Relaxed surfaces of MgSnGa2N4 (I-42m)

Miller indices refer to the conventional cell with roughly a = 4.6 Å, c = 9.4 Å. A slab's termination, or an adsorbate's site, needn't be the most stable one. Unless it was free, the lattice is the bulk crystal's, which may come from another functional.

A (112) slab (16 Ga, 8 Mg, 32 N and 8 Sn atoms), relaxed in r2SCAN with the first 24 atoms held:
64
Lattice="5.7055 0 0 0 13.1305 0 0 0 25.0596" pbc="T T F"
Mg 1.928 0 11.813
Ga 4.781 1.641 11.813
Sn 1.928 3.283 11.813
Ga 4.781 4.924 11.813
Mg 1.928 6.565 11.813
Ga 4.781 8.207 11.813
Sn 1.928 9.848 11.813
Ga 4.781 11.489 11.813
N 5.67 0 12.437
N 5.67 3.283 12.438
N 5.67 6.565 12.437
N 5.67 9.848 12.438
N 2.948 1.641 12.53
N 2.948 4.924 12.53
N 2.948 8.206 12.53
N 2.948 11.49 12.53
Sn 0.04 0 14.497
Ga 2.892 1.641 14.497
Mg 0.04 3.283 14.497
Ga 2.892 4.924 14.497
Sn 0.04 6.565 14.497
Ga 2.892 8.207 14.497
Mg 0.04 9.848 14.497
Ga 2.892 11.489 14.497
N 0.881 2.736 5.558
N 0.881 3.83 5.558
Sn 3.86 0.003 8.628
Sn 3.86 6.562 8.628
Mg 3.833 3.283 9.268
Mg 3.839 9.848 9.276
Ga 0.895 1.606 9.399
Ga 0.895 4.96 9.399
Ga 0.9 8.172 9.406
Ga 0.9 11.523 9.406
N 1.878 0.001 9.602
N 1.826 3.283 9.59
N 1.878 6.564 9.602
N 1.83 9.848 9.577
N 4.772 1.604 9.781
N 4.772 4.961 9.781
N 4.778 8.164 9.772
N 4.778 11.531 9.772
N 3.772 9.848 15.032
N 3.78 0.039 15.09
N 1.05 1.671 15.093
N 3.772 3.283 15.106
N 1.05 4.894 15.093
N 3.78 6.526 15.09
N 1.076 8.196 15.072
N 1.076 11.5 15.072
Ga 1.292 1.627 17.053
Ga 1.292 4.939 17.053
Mg 3.656 6.738 17.234
Ga 0.991 8.204 17.234
Sn 3.883 9.848 17.24
Ga 0.991 11.491 17.234
Mg 3.656 12.957 17.234
Sn 3.883 3.283 17.256
N 4.882 8.162 17.625
N 1.888 9.848 17.61
N 4.882 11.534 17.625
N 1.761 0.042 17.748
N 1.874 3.283 17.69
N 1.761 6.524 17.748

A (112) slab (16 Ga, 8 Mg, 32 N and 8 Sn atoms), relaxed in r2SCAN with the first 24 atoms held:
64
Lattice="5.7055 0 0 0 13.1305 0 0 0 25.0596" pbc="T T F"
Mg 1.928 0 11.813
Ga 4.781 1.641 11.813
Sn 1.928 3.283 11.813
Ga 4.781 4.924 11.813
Mg 1.928 6.565 11.813
Ga 4.781 8.207 11.813
Sn 1.928 9.848 11.813
Ga 4.781 11.489 11.813
N 5.67 0 12.437
N 5.67 3.283 12.438
N 5.67 6.565 12.437
N 5.67 9.848 12.438
N 2.948 1.641 12.53
N 2.948 4.924 12.53
N 2.948 8.206 12.53
N 2.948 11.49 12.53
Sn 0.04 0 14.497
Ga 2.892 1.641 14.497
Mg 0.04 3.283 14.497
Ga 2.892 4.924 14.497
Sn 0.04 6.565 14.497
Ga 2.892 8.207 14.497
Mg 0.04 9.848 14.497
Ga 2.892 11.489 14.497
N 0.595 2.713 7.135
N 0.595 3.853 7.135
Sn 3.869 0.022 8.65
Sn 3.869 6.544 8.65
Ga 0.907 1.65 9.284
Mg 3.852 3.283 9.297
Ga 0.907 4.915 9.284
Mg 3.843 9.848 9.271
Ga 0.908 8.151 9.438
Ga 0.908 11.545 9.438
N 1.878 0.013 9.605
N 1.878 6.552 9.605
N 1.831 9.848 9.601
N 1.869 3.283 9.711
N 4.793 1.601 9.808
N 4.793 4.965 9.808
N 4.783 8.172 9.786
N 4.783 11.524 9.786
N 3.773 9.848 15.047
N 3.781 0.036 15.105
N 1.049 1.669 15.111
N 3.772 3.283 15.123
N 1.049 4.896 15.111
N 3.781 6.53 15.105
N 1.075 8.197 15.096
N 1.075 11.499 15.096
Ga 1.298 1.633 17.058
Ga 1.298 4.932 17.058
Mg 3.658 6.735 17.231
Ga 0.992 8.198 17.229
Sn 3.882 9.848 17.235
Ga 0.992 11.498 17.229
Mg 3.658 12.96 17.231
Sn 3.892 3.283 17.257
N 4.882 8.164 17.64
N 1.885 9.848 17.615
N 4.882 11.532 17.64
N 1.888 3.283 17.708
N 1.764 0.043 17.757
N 1.764 6.523 17.757

A (102) slab (14 Ga, 7 Mg, 28 N and 7 Sn atoms), relaxed in r2SCAN:
56
Lattice="4.6423 0 0 0 13.1649 0 0 0 24.3069" pbc="T T F"
N 3.372 9.809 7.131
N 3.324 3.246 7.204
Mg 2.427 5.025 7.25
N 3.546 6.646 7.231
N 3.489 0.054 7.258
Sn 2.443 11.515 7.373
Ga 2.509 1.639 7.504
Ga 2.556 8.155 7.464
N 1.095 1.591 8.8
Sn 4.61 3.348 8.782
Ga 4.623 6.589 8.796
N 1.145 8.187 8.814
Mg 4.637 9.864 8.812
Ga 4.63 0.007 8.88
N 1.151 5.017 8.878
N 1.106 11.592 8.924
Mg 2.29 1.7 10.525
N 3.482 3.371 10.548
Ga 2.313 4.962 10.48
N 3.473 6.545 10.461
Sn 2.304 8.234 10.537
Ga 2.307 11.524 10.539
N 3.436 13.136 10.454
N 3.47 9.951 10.554
Ga 4.613 3.342 12.14
N 1.144 4.909 12.074
N 1.125 11.497 12.093
Sn 4.608 0.034 12.153
N 1.125 1.736 12.214
Mg 4.628 6.617 12.153
N 1.144 8.325 12.233
Ga 4.613 9.892 12.167
Ga 2.307 1.71 13.768
N 3.47 3.283 13.753
Sn 2.304 4.999 13.77
N 3.473 6.688 13.846
Ga 2.313 8.272 13.827
N 3.482 9.862 13.759
Mg 2.29 11.534 13.782
N 3.436 0.098 13.853
Ga 4.63 0.061 15.426
N 1.106 1.642 15.383
N 1.151 8.216 15.429
Mg 4.637 3.369 15.495
N 1.145 5.047 15.493
Ga 4.623 6.645 15.511
Sn 4.61 9.886 15.525
N 1.095 11.642 15.507
Ga 2.556 5.079 16.843
Ga 2.509 11.595 16.803
Sn 2.443 1.719 16.934
N 3.489 0.015 17.049
N 3.546 6.588 17.076
Mg 2.427 8.208 17.057
N 3.324 9.988 17.103
N 3.372 3.425 17.176

A (112) slab (8 Ga, 4 Mg, 16 N and 4 Sn atoms), relaxed in r2SCAN with the first 16 atoms held:
32
Lattice="5.7055 0 0 0 6.5652 0 0 0 23.092" pbc="T T F"
Sn 3.817 0 9.845
Ga 0.964 1.641 9.845
Mg 3.817 3.283 9.845
Ga 0.964 4.924 9.845
N 1.853 0 10.47
N 1.853 3.283 10.47
N 4.837 1.642 10.562
N 4.837 4.923 10.562
Mg 1.928 0 12.53
Ga 4.781 1.641 12.53
Sn 1.928 3.283 12.53
Ga 4.781 4.924 12.53
N 5.67 0 13.155
N 2.948 1.641 13.247
N 5.67 3.283 13.155
N 2.948 4.924 13.247
Sn 0.044 3.283 6.66
Mg 0.018 0 7.301
Ga 2.785 1.676 7.431
Ga 2.785 4.89 7.431
N 3.714 0 7.61
N 3.764 3.283 7.633
N 0.959 1.68 7.811
N 0.959 4.886 7.811
Sn 0.009 0 15.303
Ga 2.859 1.62 15.311
Ga 2.859 4.945 15.311
Mg 5.701 3.283 15.404
N 3.71 3.283 15.612
N 3.747 0 15.749
N 1.043 1.65 15.717
N 1.043 4.915 15.717

A (110) slab (8 Ga, 4 Mg, 16 N and 4 Sn atoms), relaxed in r2SCAN with the first 16 atoms held:
32
Lattice="5.7055 0 0 -1.9283 5.3698 0 0 0 25.8096" pbc="T T F"
Sn 0 0 10.443
N 1.964 0.626 10.443
Mg 1.889 2.685 10.443
N 3.852 3.31 10.443
Ga 2.853 0 12.084
N 4.686 0.717 12.084
Ga -0.964 2.685 12.084
N 0.869 3.402 12.083
Mg 0 0 13.725
N 1.964 0.625 13.725
Sn 1.889 2.685 13.725
N 3.853 3.31 13.725
Ga 2.853 0 15.367
N 4.686 0.717 15.366
Ga -0.964 2.685 15.367
N 0.869 3.402 15.367
N 1.941 0.597 7.173
N 3.871 3.341 7.173
Mg -1.843 5.31 7.228
Sn 2.069 2.558 7.313
N 0.855 3.412 8.746
Ga 2.851 0 8.776
N 4.683 0.719 8.778
Ga -0.965 2.686 8.776
Sn 0 0 17.039
N 1.94 0.655 16.997
N 3.816 3.322 16.997
Mg 1.88 2.691 17.113
Ga -0.783 2.608 18.419
Ga 1.058 5.225 18.419
N 4.632 0.755 18.647
N 0.82 3.437 18.732

A (111) slab (14 Ga, 7 Mg, 28 N and 7 Sn atoms), relaxed in r2SCAN with the first 20 atoms held:
56
Lattice="6.5652 0 0 -3.2826 9.8937 0 0 0 24.7451" pbc="T T F"
N 1.642 0.087 10.67
N 4.923 0.087 10.67
Ga -1.641 6.059 11.031
Ga 1.641 6.059 11.031
N 0 7.084 11.391
N 3.283 7.084 11.392
Mg 0 3.313 11.805
Sn 3.283 3.313 11.805
N 1.641 4.489 12.219
N 4.924 4.489 12.219
Ga 1.641 0.567 12.579
Ga 4.924 0.567 12.579
N 0 1.593 12.939
N 3.283 1.592 12.94
Sn 0 7.715 13.353
Mg 3.283 7.715 13.353
N -1.642 8.892 13.767
N 1.642 8.892 13.767
Ga -1.641 4.97 14.128
Ga 1.641 4.97 14.128
Mg 0 0.141 7.306
Sn 3.283 0.212 7.261
N 1.613 1.167 7.615
N 4.953 1.167 7.615
N 0 8.149 8.142
Sn 0 4.293 8.24
N 3.283 8.165 8.203
Ga -1.634 7.184 8.282
Ga 1.634 7.184 8.282
Mg 3.283 4.423 8.842
N -1.623 5.529 9.098
N 1.623 5.529 9.098
Ga 1.614 1.692 9.493
Ga 4.951 1.692 9.493
N 0 2.744 9.755
N 3.283 2.67 9.812
Mg 0 8.845 10.339
Sn 3.283 8.844 10.343
N 0 5.96 14.41
N 3.283 5.964 14.45
Sn 0 2.143 14.964
Mg 3.283 2.194 14.973
N 1.634 3.359 15.256
N 4.931 3.359 15.256
Ga -1.657 9.348 15.785
Ga 1.657 9.348 15.785
N 3.283 0.384 15.857
N 0 0.442 16.036
Sn 3.283 6.617 16.472
N -1.624 7.715 16.725
N 1.624 7.715 16.725
Ga 1.598 4.139 17.025
Ga 4.967 4.139 17.025
Mg 0 6.725 17.277
N 3.283 4.811 17.513
N 0 4.734 17.69

A (111) slab (14 Ga, 7 Mg, 28 N and 7 Sn atoms), relaxed in r2SCAN with the first 20 atoms held:
56
Lattice="6.5652 0 0 -3.2826 9.8937 0 0 0 24.7451" pbc="T T F"
N 1.642 0.087 10.67
N 4.923 0.087 10.67
Ga -1.641 6.059 11.031
Ga 1.641 6.059 11.031
N 0 7.084 11.391
N 3.283 7.084 11.392
Mg 0 3.313 11.805
Sn 3.283 3.313 11.805
N 1.641 4.489 12.219
N 4.924 4.489 12.219
Ga 1.641 0.567 12.579
Ga 4.924 0.567 12.579
N 0 1.593 12.939
N 3.283 1.592 12.94
Sn 0 7.715 13.353
Mg 3.283 7.715 13.353
N -1.642 8.892 13.767
N 1.642 8.892 13.767
Ga -1.641 4.97 14.128
Ga 1.641 4.97 14.128
Sn 3.283 0.21 7.218
Mg 0 0.146 7.301
N 1.616 1.164 7.622
N 4.949 1.164 7.622
Sn 0 4.291 8.246
N 0 8.152 8.151
N 3.283 8.164 8.203
Ga -1.63 7.186 8.282
Ga 1.63 7.186 8.282
Mg 3.283 4.423 8.838
N -1.623 5.529 9.101
N 1.623 5.529 9.101
Ga 1.617 1.69 9.488
Ga 4.949 1.69 9.488
N 0 2.743 9.761
N 3.283 2.674 9.817
Mg 0 8.847 10.324
Sn 3.283 8.844 10.336
N 0 5.978 14.481
N 3.283 5.959 14.46
Sn 0 2.146 14.957
Mg 3.283 2.182 14.959
N 1.641 3.351 15.244
N 4.924 3.351 15.244
Ga -1.657 9.351 15.782
Ga 1.657 9.351 15.782
N 3.283 0.388 15.858
N 0 0.446 16.026
Sn 3.283 6.616 16.502
N -1.623 7.7 16.674
N 1.623 7.7 16.674
Mg 0 6.593 16.774
Ga 1.625 4.088 17.028
Ga 4.94 4.088 17.028
N 3.283 4.785 17.528
N 0 4.696 17.597
